Relaxed structures from a DFT study of interstitial H in CdTe (F-43m)

They can include metastable forms and reference structures, such as a clean host or a free molecule. Learned potentials proposed many of the starting structures, and made any amorphous part.

The perfect supercell (128 Cd and 128 Te atoms), relaxed in r2SCAN:
256
Lattice="-13.1149 13.1149 13.1149 13.1149 -13.1149 13.1149 13.1149 13.1149 -13.1149" pbc="T T T"
Cd 13.114 9.836 -9.836
Cd 9.836 13.115 -9.836
Te 8.196 8.197 -8.197
Te 14.754 8.197 -8.197
Te 11.475 11.476 -8.197
Te 8.196 14.754 -8.197
Cd 6.557 6.557 -6.557
Cd 13.114 6.557 -6.557
Cd 9.836 9.836 -6.557
Cd 6.557 13.115 -6.557
Te 8.196 4.918 -4.918
Te 14.754 4.918 -4.918
Te 4.918 8.197 -4.918
Te 11.475 8.197 -4.918
Te 8.196 11.476 -4.918
Te 4.918 14.754 -4.918
Cd 6.557 3.279 -3.279
Cd 13.114 3.279 -3.279
Cd 19.672 3.279 -3.279
Cd 3.278 6.557 -3.279
Cd 9.836 6.557 -3.279
Cd 16.393 6.557 -3.278
Cd 6.557 9.836 -3.278
Cd 13.114 9.836 -3.278
Cd 3.278 13.115 -3.278
Cd 9.836 13.115 -3.279
Cd 6.557 16.394 -3.278
Cd 3.278 19.672 -3.278
Te 1.639 1.639 -1.639
Te 8.196 1.639 -1.639
Te 14.754 1.639 -1.639
Te 21.311 1.639 -1.639
Te 4.918 4.918 -1.639
Te 11.475 4.918 -1.639
Te 18.032 4.918 -1.639
Te 1.639 8.197 -1.639
Te 8.196 8.197 -1.639
Te 14.754 8.197 -1.639
Te 4.918 11.476 -1.639
Te 11.475 11.476 -1.639
Te 1.639 14.754 -1.639
Te 8.196 14.754 -1.639
Te 4.918 18.033 -1.639
Te 1.639 21.312 -1.639
Cd -0.001 0 0
Cd 6.557 0 0
Cd 13.114 0 0
Cd 19.672 0 0
Cd 3.278 3.279 0
Cd 9.836 3.279 0
Cd 16.393 3.279 0
Cd -0.001 6.557 0
Cd 6.557 6.557 0
Cd 13.114 6.557 0
Cd 3.278 9.836 0
Cd 9.836 9.836 0
Cd -0.001 13.115 0
Cd 6.557 13.115 0
Cd 3.278 16.394 0
Cd 0 19.672 0
Te 1.639 -1.639 1.64
Te 8.196 -1.639 1.64
Te 14.754 -1.639 1.64
Te 21.311 -1.639 1.64
Te -1.64 1.639 1.64
Te 4.917 1.639 1.64
Te 11.475 1.639 1.64
Te 18.032 1.639 1.64
Te 1.639 4.918 1.64
Te 8.196 4.918 1.64
Te 14.754 4.918 1.64
Te -1.64 8.197 1.639
Te 4.918 8.197 1.639
Te 11.475 8.197 1.64
Te 1.639 11.475 1.64
Te 8.196 11.475 1.64
Te -1.64 14.754 1.64
Te 4.918 14.754 1.64
Te 1.639 18.033 1.64
Te -1.64 21.312 1.64
Cd 6.557 -3.279 3.279
Cd 13.114 -3.279 3.279
Cd 19.672 -3.279 3.279
Cd 3.278 0 3.279
Cd 9.835 0 3.279
Cd 16.393 0 3.279
Cd -0.001 3.279 3.279
Cd 6.557 3.279 3.279
Cd 13.114 3.279 3.279
Cd 19.672 3.279 3.279
Cd -3.279 6.557 3.279
Cd 3.278 6.557 3.279
Cd 9.836 6.557 3.279
Cd 16.393 6.557 3.279
Cd -0.001 9.836 3.279
Cd 6.557 9.836 3.279
Cd 13.114 9.836 3.279
Cd -3.279 13.115 3.279
Cd 3.278 13.115 3.279
Cd 9.836 13.115 3.279
Cd -0.001 16.394 3.279
Cd 6.557 16.394 3.279
Cd -3.279 19.672 3.279
Cd 3.278 19.672 3.279
Te 8.196 -4.918 4.918
Te 14.754 -4.918 4.918
Te 4.917 -1.639 4.918
Te 11.475 -1.639 4.918
Te 18.032 -1.639 4.918
Te 1.639 1.64 4.918
Te 8.196 1.639 4.918
Te 14.754 1.639 4.918
Te -1.64 4.918 4.918
Te 4.918 4.918 4.918
Te 11.475 4.918 4.918
Te 18.032 4.918 4.918
Te -4.919 8.197 4.918
Te 1.639 8.197 4.918
Te 8.196 8.197 4.918
Te 14.754 8.197 4.918
Te -1.64 11.475 4.918
Te 4.917 11.475 4.918
Te 11.475 11.475 4.918
Te -4.919 14.754 4.918
Te 1.639 14.754 4.918
Te 8.196 14.754 4.918
Te -1.64 18.033 4.918
Te 4.917 18.033 4.918
Cd 6.557 -6.557 6.558
Cd 13.114 -6.557 6.558
Cd 3.278 -3.279 6.558
Cd 9.835 -3.279 6.558
Cd 16.393 -3.279 6.558
Cd -0.001 0 6.558
Cd 6.557 0 6.558
Cd 13.114 0 6.558
Cd -3.279 3.279 6.558
Cd 3.278 3.279 6.558
Cd 9.836 3.279 6.558
Cd 16.393 3.279 6.558
Cd -6.558 6.557 6.558
Cd -0.001 6.558 6.558
Cd 6.557 6.557 6.558
Cd 13.114 6.557 6.558
Cd -3.279 9.836 6.558
Cd 3.278 9.836 6.558
Cd 9.836 9.836 6.558
Cd -6.558 13.115 6.558
Cd -0.001 13.115 6.558
Cd 6.557 13.115 6.558
Cd -3.279 16.393 6.558
Cd 3.278 16.393 6.558
Te 8.196 -8.197 8.197
Te 14.754 -8.197 8.197
Te 4.917 -4.918 8.197
Te 11.475 -4.918 8.197
Te 1.639 -1.639 8.197
Te 8.196 -1.639 8.197
Te 14.754 -1.639 8.197
Te -1.64 1.64 8.197
Te 4.917 1.64 8.197
Te 11.475 1.639 8.197
Te -4.919 4.918 8.197
Te 1.639 4.918 8.197
Te 8.196 4.918 8.197
Te 14.754 4.918 8.197
Te -8.197 8.197 8.197
Te -1.64 8.197 8.197
Te 4.918 8.197 8.197
Te 11.475 8.197 8.197
Te -4.919 11.475 8.197
Te 1.639 11.475 8.197
Te 8.196 11.475 8.197
Te -8.197 14.754 8.197
Te -1.64 14.754 8.197
Te 4.917 14.754 8.197
Cd 13.114 -9.836 9.836
Cd 9.836 -6.558 9.836
Cd 6.557 -3.279 9.836
Cd 13.114 -3.279 9.836
Cd 3.278 0 9.836
Cd 9.836 0 9.836
Cd -0.001 3.279 9.836
Cd 6.557 3.279 9.836
Cd 13.114 3.279 9.836
Cd -3.279 6.558 9.836
Cd 3.278 6.558 9.836
Cd 9.836 6.557 9.836
Cd -6.558 9.836 9.836
Cd -0.001 9.836 9.836
Cd 6.557 9.836 9.836
Cd 13.114 9.836 9.836
Cd -9.837 13.115 9.836
Cd -3.279 13.115 9.836
Cd 3.278 13.115 9.836
Cd 9.836 13.115 9.836
Te 11.475 -8.197 11.476
Te 8.196 -4.918 11.476
Te 4.917 -1.639 11.476
Te 11.475 -1.639 11.476
Te 1.639 1.639 11.476
Te 8.196 1.639 11.476
Te -1.64 4.918 11.476
Te 4.917 4.918 11.476
Te 11.475 4.918 11.476
Te -4.919 8.197 11.476
Te 1.639 8.197 11.476
Te 8.196 8.197 11.476
Te -8.197 11.475 11.476
Te -1.64 11.475 11.476
Te 4.917 11.475 11.476
Te 11.475 11.475 11.476
Cd 9.836 -9.836 13.115
Cd 6.557 -6.558 13.115
Cd 3.278 -3.279 13.115
Cd 9.835 -3.279 13.115
Cd -0.001 0 13.115
Cd 6.557 0 13.115
Cd -3.279 3.279 13.115
Cd 3.278 3.279 13.115
Cd 9.836 3.279 13.115
Cd -6.558 6.557 13.115
Cd -0.001 6.558 13.115
Cd 6.557 6.558 13.115
Cd -9.837 9.836 13.115
Cd -3.279 9.836 13.115
Cd 3.278 9.836 13.115
Cd 9.836 9.836 13.115
Te 8.196 -8.197 14.754
Te 4.917 -4.918 14.754
Te 1.639 -1.639 14.754
Te 8.196 -1.639 14.754
Te -1.64 1.639 14.755
Te 4.917 1.639 14.754
Te -4.919 4.918 14.755
Te 1.639 4.918 14.755
Te 8.196 4.918 14.755
Te -8.197 8.197 14.755
Te -1.64 8.197 14.755
Te 4.917 8.197 14.755
Cd 6.557 -3.279 16.394
Cd 3.278 0 16.394
Cd -0.001 3.279 16.394
Cd 6.557 3.279 16.394
Cd -3.279 6.557 16.394
Cd 3.278 6.557 16.394
Te 4.917 -1.639 18.033
Te 1.639 1.639 18.033
Te -1.64 4.918 18.033
Te 4.918 4.918 18.033
Cd 3.278 -3.279 19.673
Cd -0.001 0 19.673
Cd -3.279 3.279 19.673
Cd 3.278 3.279 19.673
Te 1.639 -1.639 21.312
Te -1.64 1.639 21.312

A periodic cell (128 Cd, 1 H and 128 Te atoms, charge +1), relaxed in r2SCAN:
257
Lattice="-13.1149 13.1149 13.1149 13.1149 -13.1149 13.1149 13.1149 13.1149 -13.1149" pbc="T T T"
Cd 13.11 9.83 -9.826
Cd 9.834 13.114 -9.83
Te 8.197 8.199 -8.198
Te 14.755 8.195 -8.195
Te 11.474 11.475 -8.196
Te 8.196 14.754 -8.197
Cd 6.561 6.563 -6.558
Cd 13.113 6.557 -6.557
Cd 9.835 9.836 -6.557
Cd 6.557 13.114 -6.559
Te 8.201 4.923 -4.923
Te 14.751 4.918 -4.918
Te 4.921 8.201 -4.921
Te 11.475 8.198 -4.92
Te 8.196 11.476 -4.921
Te 4.92 14.752 -4.917
Cd 6.574 3.296 -3.272
Cd 13.115 3.279 -3.279
Cd 19.659 3.279 -3.273
Cd 3.292 6.58 -3.265
Cd 9.84 6.56 -3.28
Cd 16.391 6.555 -3.282
Cd 6.56 9.84 -3.28
Cd 13.116 9.836 -3.284
Cd 9.834 13.114 -3.285
Cd 6.562 16.385 -3.278
Cd 3.283 19.638 -3.273
Te 8.198 1.64 -1.639
Te 14.752 1.639 -1.64
Te 21.307 1.644 -1.635
Te 1.625 1.654 -1.622
Te 4.918 4.919 -1.639
Te 11.473 4.917 -1.642
Te 18.027 4.921 -1.636
Te 1.636 8.202 -1.635
Te 8.194 8.194 -1.643
Te 14.75 8.193 -1.644
Te 4.911 11.473 -1.646
Te 11.472 11.473 -1.645
Te 1.64 14.752 -1.637
Te 8.201 14.75 -1.637
Te 4.926 18.021 -1.63
Te 1.66 21.273 -1.601
Cd 0.003 -0.003 0.03
Cd 6.588 0.008 0.031
Cd 13.115 0.001 0
Cd 19.665 0 0.005
Cd 3.285 3.296 0.018
Cd 9.839 3.281 0.001
Cd 16.391 3.274 -0.002
Cd 0 6.564 0.004
Cd 6.559 6.56 0.002
Cd 13.113 6.553 -0.006
Cd 3.277 9.84 0.003
Cd 9.836 9.832 -0.012
Cd -0.002 13.114 0
Cd 6.542 13.119 -0.015
Cd 3.278 16.385 0.005
Cd -0.009 19.641 0.032
Te 14.753 -1.637 1.639
Te 21.306 -1.635 1.645
Te -1.642 1.641 1.645
Te 4.918 1.64 1.641
Te 11.474 1.639 1.639
Te 18.03 1.641 1.64
Te 1.634 4.923 1.644
Te 8.196 4.918 1.639
Te 14.748 4.913 1.635
Te -1.641 8.199 1.64
Te 4.914 8.194 1.637
Te 11.47 8.193 1.636
Te 1.636 11.476 1.639
Te 8.173 11.46 1.616
Te -1.64 14.755 1.639
Te 4.919 14.751 1.644
Te -1.641 21.311 1.641
Te 1.641 -1.641 1.652
Te 8.211 -1.645 1.654
Te 1.645 18.018 1.654
Cd 13.145 9.825 3.229
Cd 9.786 13.113 3.23
Cd 6.561 -3.278 3.286
Cd 13.115 -3.272 3.277
Cd 19.669 -3.277 3.283
Cd 3.284 0.005 3.289
Cd 9.845 0.004 3.288
Cd 16.393 -0.001 3.279
Cd 0.001 3.28 3.285
Cd 6.558 3.281 3.282
Cd 13.116 3.272 3.277
Cd 19.674 3.275 3.277
Cd 16.401 6.539 3.261
Cd -3.276 6.556 3.277
Cd 3.277 6.56 3.283
Cd 9.835 6.551 3.279
Cd 0 9.836 3.279
Cd 6.545 9.832 3.28
Cd -3.273 13.113 3.277
Cd 3.272 13.114 3.277
Cd -0.004 16.384 3.288
Cd 6.554 16.395 3.278
Cd -3.282 19.671 3.282
Cd 3.278 19.668 3.287
Te 8.2 -4.919 4.921
Te 14.756 -4.912 4.916
Te 4.919 -1.64 4.92
Te 11.479 -1.64 4.922
Te 18.031 -1.637 4.919
Te 1.639 1.64 4.919
Te 8.195 1.639 4.918
Te 14.754 1.638 4.918
Te -1.64 4.919 4.918
Te 4.915 4.918 4.917
Te 11.473 4.913 4.917
Te 18.033 4.916 4.918
Te -4.917 8.196 4.917
Te 1.637 8.198 4.918
Te 8.193 8.193 4.914
Te 14.74 8.179 4.904
Te 11.427 11.427 4.871
Te -1.639 11.475 4.918
Te 4.912 11.473 4.916
Te -4.913 14.756 4.917
Te 1.639 14.75 4.923
Te 8.201 14.754 4.92
Te -1.64 18.034 4.918
Te 4.919 18.029 4.922
Cd 13.101 -6.534 6.544
Cd -6.526 6.526 6.549
Cd 6.534 13.128 6.544
Cd 6.541 -6.541 6.552
Cd 3.275 -3.275 6.557
Cd 9.833 -3.273 6.558
Cd 16.393 -3.274 6.559
Cd 0.001 -0.002 6.557
Cd 6.557 0.001 6.558
Cd 13.116 0.001 6.559
Cd -3.27 3.269 6.554
Cd 3.278 3.279 6.558
Cd 9.834 3.272 6.559
Cd 16.399 3.268 6.553
Cd 13.117 6.527 6.561
Cd 0 6.558 6.556
Cd 6.551 6.554 6.557
Cd -3.269 9.83 6.553
Cd 3.273 9.836 6.559
Cd 9.786 9.826 6.59
Cd -6.528 13.112 6.561
Cd -0.001 13.113 6.559
Cd -3.273 16.395 6.559
Cd 3.272 16.395 6.558
Te 8.171 -8.172 8.213
Te 14.753 -8.161 8.196
Te 4.911 -4.911 8.2
Te 11.472 -4.912 8.199
Te 1.638 -1.639 8.196
Te 8.196 -1.637 8.196
Te 14.753 -1.639 8.196
Te -1.636 1.635 8.197
Te 4.916 1.639 8.195
Te 11.474 1.638 8.197
Te -4.904 4.903 8.203
Te 1.638 4.918 8.194
Te 8.191 4.913 8.192
Te 14.756 4.905 8.199
Te -8.159 8.158 8.219
Te -1.638 8.195 8.198
Te 4.913 8.193 8.194
Te 11.46 8.179 8.184
Te -4.906 11.473 8.199
Te 1.638 11.476 8.196
Te 8.161 11.476 8.197
Te -8.18 14.768 8.183
Te -1.639 14.755 8.197
Te 4.912 14.757 8.199
Cd 13.145 -9.786 9.847
Cd 9.836 -6.545 9.841
Cd 6.559 -3.277 9.832
Cd 13.116 -3.274 9.837
Cd 3.278 -0.001 9.831
Cd 9.835 -0.001 9.836
Cd 16.39 0.001 9.833
Cd 0 3.281 9.83
Cd 6.554 3.275 9.835
Cd 13.11 3.268 9.842
Cd 9.818 6.539 9.844
Cd -3.271 6.553 9.836
Cd 3.274 6.555 9.835
Cd -6.524 9.831 9.841
Cd -0.001 9.839 9.833
Cd 6.534 9.823 9.85
Cd -3.269 13.119 9.842
Cd 3.273 13.114 9.837
Cd 9.785 13.085 9.847
Cd 13.002 9.707 9.967
Cd -9.708 13.226 9.965
Te 11.47 -8.193 11.48
Te 8.194 -4.913 11.479
Te 4.921 -1.636 11.471
Te 11.475 -1.637 11.474
Te 1.641 1.642 11.47
Te 8.197 1.641 11.473
Te -1.636 4.914 11.477
Te 4.921 4.92 11.471
Te 11.474 4.916 11.477
Te -4.908 8.188 11.484
Te 1.642 8.203 11.469
Te 8.195 8.197 11.476
Te -8.16 11.454 11.513
Te -1.638 11.475 11.477
Te 4.913 11.479 11.479
Te 11.46 11.489 11.493
Cd 9.835 -9.836 13.122
Cd 6.559 -6.56 13.113
Cd 3.291 -3.292 13.092
Cd 9.84 -3.277 13.112
Cd -0.014 0.013 13.092
Cd 6.561 0 13.109
Cd -3.281 3.28 13.113
Cd 3.283 3.279 13.103
Cd 9.833 3.275 13.117
Cd -6.554 6.553 13.119
Cd -0.006 6.573 13.1
Cd 6.554 6.555 13.117
Cd -9.832 9.832 13.149
Cd -3.271 9.836 13.119
Cd 3.274 9.837 13.118
Cd 9.818 9.829 13.133
Te 1.638 -1.639 14.72
Te 8.201 -1.634 14.75
Te 1.654 4.942 14.73
Te 8.196 -8.196 14.755
Te 4.918 -4.918 14.754
Te -1.639 1.639 14.759
Te 4.922 1.644 14.75
Te -4.915 4.915 14.758
Te 8.196 4.918 14.754
Te -8.189 8.188 14.765
Te -1.637 8.195 14.759
Te 4.921 8.201 14.752
Cd 3.289 -0.03 16.343
Cd 0.003 3.328 16.345
Cd 6.575 -3.286 16.376
Cd 6.564 3.279 16.394
Cd -3.281 6.56 16.393
Cd 3.282 6.57 16.394
Te 4.935 -1.626 18.018
Te 1.687 1.686 17.986
Te -1.64 4.913 18.034
Te 4.921 4.921 18.029
Cd -0.428 0.427 19.246
Cd 3.408 -3.409 19.56
Cd -3.329 3.329 19.678
Cd 3.288 3.329 19.704
H 0.922 -0.923 20.593
Te -1.687 1.687 21.361
Te 1.887 -1.889 21.56

A periodic cell (128 Cd, 1 H and 128 Te atoms, charge -1), relaxed in r2SCAN:
257
Lattice="-13.1149 13.1149 13.1149 13.1149 -13.1149 13.1149 13.1149 13.1149 -13.1149" pbc="T T T"
Te 11.478 11.46 -8.199
Te 8.183 14.756 -8.178
Te 14.772 8.165 -8.148
Cd 6.557 6.557 -6.556
Cd 9.84 9.835 -6.561
Cd 13.121 6.537 -6.536
Cd 6.549 13.115 -6.547
Cd 13.096 13.086 -6.519
Te 11.475 8.192 -4.916
Te 8.196 11.473 -4.917
Te 14.769 11.454 -4.92
Te 4.909 14.752 -4.91
Te 11.457 14.756 -4.904
Te 8.193 18.032 -4.914
Te 4.918 21.307 -4.92
Cd 6.551 3.289 -3.272
Cd 13.115 3.269 -3.268
Cd 9.835 6.557 -3.278
Cd 16.401 6.58 -3.305
Cd 6.558 9.835 -3.279
Cd 13.123 9.831 -3.284
Cd 3.272 13.109 -3.274
Cd 9.826 13.115 -3.27
Cd 6.554 16.393 -3.275
Te 18.03 4.93 -1.656
Te 4.929 4.95 -1.65
Te 14.758 1.633 -1.633
Te 11.475 4.916 -1.638
Te 8.206 8.206 -1.639
Te 14.757 8.192 -1.639
Te 4.915 11.471 -1.636
Te 11.483 11.478 -1.644
Te 1.637 14.751 -1.635
Te 8.189 14.752 -1.63
Te 4.918 18.032 -1.639
Cd 13.109 0.005 0.008
Cd 19.69 0.006 0.004
Cd 3.298 3.256 -0.019
Cd 9.829 3.28 0.002
Cd 16.4 3.287 -0.009
Cd 22.91 3.293 -0.021
Cd 0.014 6.538 0.014
Cd 6.564 6.566 0
Cd 13.117 6.555 0
Cd 3.277 9.825 0.002
Cd 9.846 9.844 -0.001
Cd 6.553 13.109 0.007
Cd 3.277 16.396 0.002
Cd 0.001 19.68 0.002
Cd 3.32 22.834 -0.041
Cd 0.458 0.408 0.459
Te 14.754 -1.636 1.64
H 1.638 1.426 1.639
Te 11.471 1.646 1.646
Te 18.036 1.646 1.633
Te 5.033 1.688 1.585
Te 1.639 4.891 1.64
Te 8.216 4.941 1.643
Te 14.754 4.914 1.64
Te 4.918 8.195 1.647
Te 11.486 8.205 1.639
Te 18.021 8.205 1.641
Te 1.639 11.471 1.64
Te 8.198 11.472 1.643
Te -1.636 14.752 1.638
Te 4.914 14.751 1.642
Te 1.639 18.033 1.64
Te 8.21 18.014 1.647
Te 1.639 24.315 1.64
Te 24.474 1.688 1.694
Cd 2.818 0.41 2.819
Cd 13.107 -3.271 3.277
Cd 6.459 -3.187 3.349
Cd 9.817 0.006 3.276
Cd 16.399 0.005 3.271
Cd 22.912 -0.029 3.298
Cd -0.02 3.256 3.299
Cd 6.598 3.293 3.301
Cd 13.107 3.288 3.288
Cd 19.679 3.28 3.278
Cd 3.264 6.538 3.265
Cd 9.85 6.572 3.286
Cd 16.391 6.555 3.28
Cd 0.001 9.825 3.278
Cd 6.559 9.832 3.286
Cd 13.117 9.844 3.286
Cd -3.275 13.109 3.273
Cd 3.283 13.106 3.283
Cd 9.84 13.109 3.285
Cd 0.001 16.396 3.278
Cd 6.553 16.39 3.285
Cd 3.277 19.68 3.278
Cd -0.041 22.834 3.32
Te 4.746 -1.46 4.747
Te 8.16 -4.885 4.903
Te 14.755 -4.91 4.907
Te 11.465 -1.639 4.915
Te 18.037 -1.636 4.91
Te 8.196 1.629 4.943
Te 14.75 1.633 4.912
Te 4.919 4.919 4.92
Te 11.478 4.93 4.935
Te 18.032 4.916 4.918
Te -1.651 4.95 4.93
Te 1.646 8.195 4.919
Te 8.204 8.203 4.929
Te 14.751 8.192 4.919
Te -1.637 11.471 4.916
Te 4.929 11.479 4.93
Te 11.479 11.476 4.928
Te 8.196 14.749 4.918
Te -4.911 14.752 4.91
Te 1.641 14.751 4.915
Te -1.64 18.032 4.919
Te 4.92 18.031 4.921
Te -4.921 21.307 4.919
Te 1.585 1.688 5.034
Cd 13.108 -6.543 6.544
Cd 16.394 -3.271 6.548
Cd 3.348 -3.187 6.459
Cd 6.469 -0.074 6.469
Cd 16.392 3.269 6.548
Cd -6.548 13.115 6.55
Cd 6.555 -6.541 6.556
Cd 9.815 -3.277 6.553
Cd 13.108 -0.006 6.554
Cd -3.273 3.289 6.552
Cd 3.3 3.293 6.599
Cd 9.833 3.277 6.563
Cd -6.557 6.557 6.558
Cd -0.001 6.566 6.565
Cd 6.556 6.556 6.557
Cd 13.107 6.58 6.584
Cd -3.28 9.835 6.558
Cd 3.285 9.832 6.56
Cd 9.84 9.838 6.579
Cd 16.385 9.831 6.564
Cd 0.006 13.109 6.554
Cd 6.58 13.108 6.581
Cd -3.276 16.393 6.555
Cd 3.284 16.389 6.554
Cd 9.831 16.392 6.56
Te 8.191 -8.189 8.192
Te 14.751 -8.174 8.178
Te 4.902 -4.885 8.161
Te 11.465 -4.912 8.19
Te 18.032 -4.909 8.188
Te 8.165 -1.626 8.166
Te 14.751 -1.642 8.195
Te 4.942 1.629 8.197
Te 11.475 1.634 8.198
Te 1.642 4.941 8.216
Te 8.202 4.927 8.203
Te 14.747 4.899 8.183
Te -1.64 8.206 8.206
Te 4.928 8.203 8.205
Te 11.491 8.23 8.233
Te -4.918 11.473 8.196
Te 1.642 11.472 8.199
Te 8.228 11.489 8.229
Te 14.739 11.454 8.199
Te 4.918 14.749 8.197
Te 11.451 14.744 8.197
Te -8.179 14.756 8.184
Te -1.631 14.752 8.19
Te -4.915 18.032 8.194
Te 1.646 18.014 8.211
Cd 9.837 -6.559 9.838
Cd 16.394 -6.549 9.829
Cd 6.552 -3.277 9.815
Cd 13.108 -3.283 9.835
Cd 3.275 0.006 9.818
Cd 9.813 -0.007 9.813
Cd 0.001 3.28 9.83
Cd 6.562 3.277 9.834
Cd 13.109 3.275 9.84
Cd 16.387 6.537 9.815
Cd -3.279 6.557 9.836
Cd 9.838 6.574 9.839
Cd -6.562 9.835 9.84
Cd -0.002 9.844 9.847
Cd 6.578 9.838 9.841
Cd -3.271 13.115 9.826
Cd 3.285 13.109 9.841
Cd 6.559 16.392 9.831
Cd 3.285 6.572 9.851
Cd 13.045 9.927 9.935
Cd 9.924 13.041 9.925
Te 14.736 8.165 11.428
Te 11.474 -8.196 11.475
Te 8.189 -4.912 11.466
Te 14.746 -4.92 11.475
Te 4.914 -1.639 11.466
Te 11.463 -1.636 11.464
Te 1.645 1.646 11.472
Te 8.197 1.634 11.476
Te -1.639 4.916 11.476
Te 4.934 4.93 11.479
Te 11.473 4.917 11.474
Te -4.916 8.192 11.476
Te 1.638 8.205 11.487
Te 8.232 8.23 11.492
Te -8.2 11.46 11.479
Te -1.645 11.478 11.484
Te 4.927 11.476 11.479
Te 8.196 14.744 11.452
Te -4.905 14.756 11.458
Te 11.647 11.655 11.647
Cd 9.934 9.927 13.046
Cd 6.543 -6.543 13.109
Cd 3.276 -3.271 13.108
Cd 9.834 -3.283 13.108
Cd 0.008 0.005 13.109
Cd 6.553 -0.006 13.109
Cd 13.11 -0.009 13.111
Cd -3.269 3.269 13.116
Cd 3.288 3.287 13.108
Cd 9.84 3.275 13.109
Cd -6.537 6.537 13.121
Cd -0.001 6.555 13.118
Cd 6.583 6.58 13.108
Cd -3.285 9.832 13.124
Cd 3.285 9.844 13.118
Cd -6.52 13.086 13.097
Te 11.474 -4.92 14.747
Te 8.183 4.899 14.747
Te 11.427 8.165 14.737
Te 8.198 11.454 14.74
Te 8.177 -8.174 14.751
Te 1.639 -1.636 14.755
Te 8.194 -1.642 14.752
Te -1.633 1.633 14.759
Te 4.911 1.633 14.751
Te 1.639 4.914 14.755
Te -8.149 8.165 14.773
Te -1.64 8.192 14.758
Te 4.918 8.192 14.752
Te -4.92 11.454 14.77
Cd 9.828 -6.549 16.395
Cd 6.547 -3.271 16.395
Cd 3.271 0.005 16.4
Cd -0.01 3.287 16.401
Cd 6.547 3.269 16.393
Cd 9.815 6.536 16.388
Cd -3.306 6.58 16.402
Cd 3.279 6.555 16.392
Cd 6.563 9.831 16.385
Te 8.187 -4.909 18.033
Te 4.91 -1.636 18.038
Te 1.633 1.646 18.037
Te -1.656 4.93 18.031
Te 4.917 4.916 18.033
Cd 0.003 0.006 19.691
Cd 3.277 3.28 19.68
Cd 3.297 -0.029 22.913
Cd -0.022 3.293 22.911
Te 1.693 1.688 24.475
